Relaxed structures: Fm-3m BaO(100) on Fm-3m MnO(100)

5 cells of BaO(100) on 4 of MnO(100), with [031] along [001]; the film is strained by +1.9% and −0.1% in the plane and −0.3% along its normal. The learned potential PET-MAD placed the film on the substrate, for up to three pairs of terminations. DFT then relaxed up to 6 Å on each side of the interface, with the rest of the substrate held and the rest of the film rigid, and the same atoms of each slab alone.

The interface (35 Ba, 72 Mn and 107 O atoms), relaxed in r2SCAN+rVV10:
214
Lattice="6.2823 6.158 0 -6.2823 6.158 0 0 0 50.4" pbc="T T F"
Mn 0 2.577 6.637
O -1.571 4.116 6.637
O 1.571 4.116 6.637
Mn -3.141 5.656 6.637
Mn 0 5.656 6.637
Mn 3.141 5.656 6.637
O -4.712 7.195 6.637
O -1.571 7.195 6.637
O 1.571 7.195 6.637
O 4.712 7.195 6.637
Mn -3.141 8.735 6.637
Mn 0 8.735 6.637
Mn 3.141 8.735 6.637
O -1.571 10.274 6.637
O 1.571 10.274 6.637
Mn 0 11.814 6.637
O 0 2.639 8.835
Mn -1.571 4.179 8.835
Mn 1.571 4.179 8.835
O -3.141 5.718 8.835
O 0 5.718 8.835
O 3.141 5.718 8.835
Mn -4.712 7.258 8.835
Mn -1.571 7.258 8.835
Mn 1.571 7.258 8.835
Mn 4.712 7.258 8.835
O -3.141 8.797 8.835
O 0 8.797 8.835
O 3.141 8.797 8.835
Mn -1.571 10.337 8.835
Mn 1.571 10.337 8.835
O 0 11.876 8.835
Mn 0 2.702 11.033
O -1.571 4.242 11.033
O 1.571 4.242 11.033
Mn -3.141 5.781 11.033
Mn 0 5.781 11.033
Mn 3.141 5.781 11.033
O -4.712 7.321 11.033
O -1.571 7.321 11.033
O 1.571 7.321 11.033
O 4.712 7.321 11.033
Mn -3.141 8.86 11.033
Mn 0 8.86 11.033
Mn 3.141 8.86 11.033
O -1.571 10.4 11.033
O 1.571 10.4 11.033
Mn 0 11.939 11.033
O 0 2.765 13.232
Mn -1.571 4.304 13.232
Mn 1.571 4.304 13.232
O -3.141 5.844 13.232
O 0 5.844 13.232
O 3.141 5.844 13.232
Mn -4.712 7.383 13.232
Mn -1.571 7.383 13.232
Mn 1.571 7.383 13.232
Mn 4.712 7.383 13.232
O -3.141 8.923 13.232
O 0 8.923 13.232
O 3.141 8.923 13.232
Mn -1.571 10.462 13.232
Mn 1.571 10.462 13.232
O 0 12.002 13.232
Mn 0 2.828 15.43
O -1.571 4.367 15.43
O 1.571 4.367 15.43
Mn -3.141 5.907 15.43
Mn 0 5.907 15.43
Mn 3.141 5.907 15.43
O -4.712 7.446 15.43
O -1.571 7.446 15.43
O 1.571 7.446 15.43
O 4.712 7.446 15.43
Mn -3.141 8.986 15.43
Mn 0 8.986 15.43
Mn 3.141 8.986 15.43
O -1.571 10.525 15.43
O 1.571 10.525 15.43
Mn 0 12.065 15.43
O 0 2.891 17.628
Mn -1.571 4.43 17.628
Mn 1.571 4.43 17.628
O -3.141 5.97 17.628
O 0 5.97 17.628
O 3.141 5.97 17.628
Mn -4.712 7.509 17.628
Mn -1.571 7.509 17.628
Mn 1.571 7.509 17.628
Mn 4.712 7.509 17.628
O -3.141 9.049 17.628
O 0 9.049 17.628
O 3.141 9.049 17.628
Mn -1.571 10.588 17.628
Mn 1.571 10.588 17.628
O 0 12.127 17.628
Mn 0.005 2.955 19.839
O -1.567 4.496 19.831
O 1.559 4.488 19.832
Mn -3.141 6.033 19.812
Mn 0.018 6.037 19.834
Mn 3.14 6.034 19.831
O -4.716 7.573 19.831
O -1.571 7.579 19.833
O 1.567 7.579 19.839
O 4.719 7.574 19.838
Mn -3.147 9.131 19.834
Mn -0.005 9.112 19.84
Mn 3.146 9.093 19.834
O -1.566 10.639 19.832
O 1.572 10.648 19.831
Mn -0.018 12.183 19.833
O -0.004 3.016 22.04
Mn -1.543 4.549 22.003
O -3.141 6.095 21.965
O 3.14 6.083 21.991
Mn -4.737 7.633 22.003
Mn -1.568 7.656 22.007
O 0.003 9.173 22.045
O 3.161 9.152 22.046
Mn 1.567 10.68 22.003
O -0.02 12.23 22.044
Mn 1.604 4.612 22.106
Mn 4.655 4.586 22.102
O 0.017 6.116 22.051
Mn 1.619 7.598 22.099
Mn 4.681 7.577 22.094
O -3.162 9.195 22.05
Mn -3.143 6.176 24.044
Mn -3.069 3.128 24.2
Mn -0.007 3.086 24.157
Mn 3.066 3.055 24.195
O -4.647 4.604 24.177
O -1.562 4.675 24.177
Mn -0.036 6.249 24.204
O -4.728 7.634 24.17
O -1.636 7.708 24.182
Mn 0.006 9.251 24.167
Mn 0.033 12.25 24.191
O -1.512 1.551 24.314
O 1.504 4.585 24.32
O 1.548 7.75 24.322
O -1.541 10.71 24.319
Mn 3.148 6.168 24.892
O 3.15 6.133 26.883
Ba -0.599 1.251 27.244
Ba 0.616 4.832 27.238
Ba 1.826 8.624 27.244
Ba -1.817 9.772 27.239
Ba -3.135 6.112 27.283
O -0.552 7.295 27.442
O 1.969 2.488 27.454
O -1.943 3.599 27.453
O 0.571 11.096 27.452
O -0.68 1.175 29.944
O 0.693 4.902 29.946
O -3.134 6.116 29.925
Ba 1.902 2.425 30.004
Ba -1.889 3.65 30.005
Ba 3.146 6.116 29.982
Ba -0.615 7.337 30.003
O 1.902 8.531 29.953
O -1.889 9.859 29.951
Ba 0.624 11.053 30.006
Ba -0.622 1.19 32.75
O 1.891 2.421 32.75
O -1.878 3.653 32.75
Ba 0.634 4.885 32.75
Ba -3.135 6.116 32.75
O 3.147 6.116 32.75
O -0.622 7.348 32.75
Ba 1.891 8.579 32.75
Ba -1.878 9.811 32.75
O 0.634 11.042 32.75
O -0.622 1.19 35.499
Ba 1.891 2.421 35.499
Ba -1.878 3.653 35.499
O 0.634 4.885 35.499
O -3.135 6.116 35.499
Ba 3.147 6.116 35.499
Ba -0.622 7.348 35.499
O 1.891 8.579 35.499
O -1.878 9.811 35.499
Ba 0.634 11.042 35.499
Ba -0.622 1.19 38.248
O 1.891 2.421 38.248
O -1.878 3.653 38.248
Ba 0.634 4.885 38.248
Ba -3.135 6.116 38.248
O 3.147 6.116 38.248
O -0.622 7.348 38.248
Ba 1.891 8.579 38.248
Ba -1.878 9.811 38.248
O 0.634 11.042 38.248
Ba 1.894 2.426 41.013
Ba -1.875 3.658 41.013
Ba 3.15 6.121 41.013
Ba -0.619 7.353 41.013
Ba 0.637 11.047 41.013
O -0.632 1.191 41.07
O 0.625 4.885 41.07
O -3.145 6.117 41.07
O 1.881 8.58 41.07
O -1.888 9.812 41.07
O 1.89 2.411 43.592
O -1.879 3.642 43.592
O 3.147 6.106 43.592
O -0.623 7.337 43.592
O 0.633 11.032 43.592
Ba -0.624 1.189 43.723
Ba 0.633 4.884 43.723
Ba -3.137 6.116 43.723
Ba 1.889 8.579 43.723
Ba -1.88 9.81 43.723

The strained slab of Fm-3m BaO(100) alone (35 Ba and 35 O atoms), relaxed in r2SCAN+rVV10:
70
Lattice="6.2823 6.158 0 -6.2823 6.158 0 0 0 30.24" pbc="T T F"
Ba -0.625 1.187 6.906
Ba 0.634 4.879 6.906
Ba -3.136 6.114 6.905
Ba 1.888 8.575 6.906
Ba -1.876 9.809 6.906
O 1.901 2.414 7.037
O -1.865 3.649 7.037
O 3.16 6.111 7.037
O -0.61 7.342 7.037
O 0.643 11.034 7.037
O -0.621 1.187 9.538
O 0.636 4.881 9.538
O -3.133 6.113 9.538
O 1.892 8.576 9.537
O -1.876 9.808 9.539
Ba 1.892 2.418 9.615
Ba -1.878 3.65 9.615
Ba 3.148 6.113 9.615
Ba -0.622 7.343 9.615
Ba 0.636 11.039 9.616
Ba -0.619 1.186 12.377
O 1.894 2.418 12.377
O -1.875 3.65 12.377
Ba 0.638 4.881 12.377
Ba -3.132 6.113 12.377
O 3.151 6.113 12.377
O -0.619 7.344 12.377
Ba 1.894 8.576 12.377
Ba -1.875 9.807 12.377
O 0.638 11.039 12.377
O -0.619 1.186 15.126
Ba 1.894 2.418 15.126
Ba -1.875 3.65 15.126
O 0.638 4.881 15.126
O -3.132 6.113 15.126
Ba 3.151 6.113 15.126
Ba -0.619 7.344 15.126
O 1.894 8.576 15.126
O -1.875 9.807 15.126
Ba 0.638 11.039 15.126
Ba -0.619 1.186 17.876
O 1.894 2.418 17.876
O -1.875 3.65 17.876
Ba 0.638 4.881 17.876
Ba -3.132 6.113 17.876
O 3.151 6.113 17.876
O -0.619 7.344 17.876
Ba 1.894 8.576 17.876
Ba -1.875 9.807 17.876
O 0.638 11.039 17.876
Ba 1.897 2.423 20.64
Ba -1.872 3.655 20.64
Ba 3.154 6.118 20.64
Ba -0.616 7.349 20.64
Ba 0.641 11.044 20.64
O -0.629 1.187 20.697
O 0.628 4.882 20.697
O -3.142 6.114 20.697
O 1.884 8.577 20.697
O -1.885 9.809 20.697
O 1.893 2.408 23.219
O -1.876 3.639 23.219
O 3.15 6.102 23.219
O -0.62 7.334 23.219
O 0.637 11.029 23.219
Ba -0.62 1.186 23.35
Ba 0.636 4.881 23.35
Ba -3.133 6.112 23.35
Ba 1.893 8.576 23.35
Ba -1.877 9.807 23.35
